Relaxed structures: P42/mnm MoO2(001) on P42/mnm IrO2(110)

4 cells of MoO2(001) on 5 of IrO2(110), with [110] along [1-11]; the film is strained by +1.8% and +1.7% in the plane and −0.9% along its normal. The learned potential PET-MAD placed the film on the substrate, for up to three pairs of terminations. DFT then relaxed up to 6 Å on each side of the interface, with the rest of the substrate held and the rest of the film rigid, and the same atoms of each slab alone.

The strained slab of P42/mnm MoO2(001) alone (36 Mo and 72 O atoms), relaxed in r2SCAN+rVV10:
108
Lattice="3.1588 6.3217 0 -12.6354 6.3217 0 0 0 25.6" pbc="T T F"
O -9.176 5.34 6.921
O -0.474 6.969 6.925
O -2.268 3.363 7.797
O -7.38 8.95 7.797
O 0.637 1.355 7.966
O -5.626 4.488 7.965
O -4.021 7.826 7.965
O -10.283 10.959 7.965
Mo -3.075 1.751 8.091
Mo 1.494 2.996 8.13
Mo -4.824 6.157 8.13
Mo -6.572 10.561 8.091
O 0.097 3.746 9.247
O -3.388 5.482 9.246
O -6.259 6.832 9.246
O 1.306 7.077 9.213
O -1.444 8.461 9.213
O -9.743 8.568 9.246
O -5.044 10.175 9.212
O -7.793 11.559 9.212
Mo 3.074 6.157 9.296
Mo -3.244 9.318 9.296
Mo -1.701 4.503 9.408
Mo -7.946 7.811 9.409
O -0.983 5.953 10.549
O -8.664 6.36 10.549
O 0.599 1.23 10.568
O -2.37 3.148 10.592
O -5.71 4.386 10.568
O -3.937 7.928 10.567
O -7.276 9.165 10.592
O -10.245 11.084 10.568
Mo 1.494 2.996 10.661
Mo -4.824 6.157 10.661
Mo -0.118 7.67 10.675
Mo -6.369 10.965 10.676
Mo 3.075 6.157 11.82
Mo -3.243 9.317 11.82
O 0.11 3.7 11.918
Mo -1.67 4.564 11.871
O -3.44 5.452 11.918
O -6.207 6.862 11.918
O 1.289 6.999 11.922
Mo -7.976 7.749 11.872
O -1.49 8.414 11.922
O -9.757 8.614 11.918
O -4.998 10.221 11.922
O -7.778 11.637 11.923
O 0.59 1.232 13.254
Mo 1.494 2.996 13.254
O -2.34 3.179 13.254
O -5.728 4.393 13.254
O -0.99 5.974 13.254
Mo -4.823 6.157 13.254
O -8.657 6.34 13.254
Mo -0.085 7.737 13.254
O -3.919 7.921 13.254
O -7.308 9.134 13.254
Mo -6.403 10.898 13.254
O -10.237 11.082 13.254
O 0.129 3.692 14.649
O -3.457 5.458 14.648
O -6.188 6.853 14.649
O 1.282 7.039 14.648
O -1.45 8.433 14.649
O -9.774 8.619 14.648
O -5.036 10.2 14.648
O -7.768 11.594 14.649
Mo -1.667 4.577 14.82
Mo 3.071 6.157 14.82
Mo -7.985 7.737 14.82
Mo -3.246 9.318 14.82
O 0.605 1.23 16.037
Mo 1.493 2.994 16.017
O -2.354 3.178 16.032
O -5.713 4.39 16.037
O -0.975 5.971 16.037
Mo -4.825 6.154 16.017
O -8.672 6.338 16.032
Mo -0.087 7.735 16.017
O -3.934 7.919 16.032
O -7.292 9.132 16.037
Mo -6.404 10.896 16.017
O -10.252 11.08 16.032
O 0.098 3.701 17.322
Mo -1.668 4.57 17.341
O -3.426 5.447 17.317
Mo 3.07 6.151 17.341
O -6.22 6.862 17.322
O 1.313 7.028 17.317
Mo -7.986 7.731 17.341
O -1.482 8.443 17.322
O -9.743 8.608 17.317
Mo -3.247 9.312 17.341
O -5.005 10.188 17.317
O -7.8 11.603 17.322
Mo 1.493 2.991 18.447
Mo -4.824 6.152 18.447
Mo -0.086 7.732 18.447
Mo -6.404 10.893 18.447
O 0.663 1.341 18.688
O -2.412 3.066 18.679
O -5.654 4.502 18.688
O -0.916 6.082 18.688
O -8.73 6.227 18.679
O -3.992 7.807 18.679
O -7.234 9.243 18.688
O -10.309 10.968 18.679
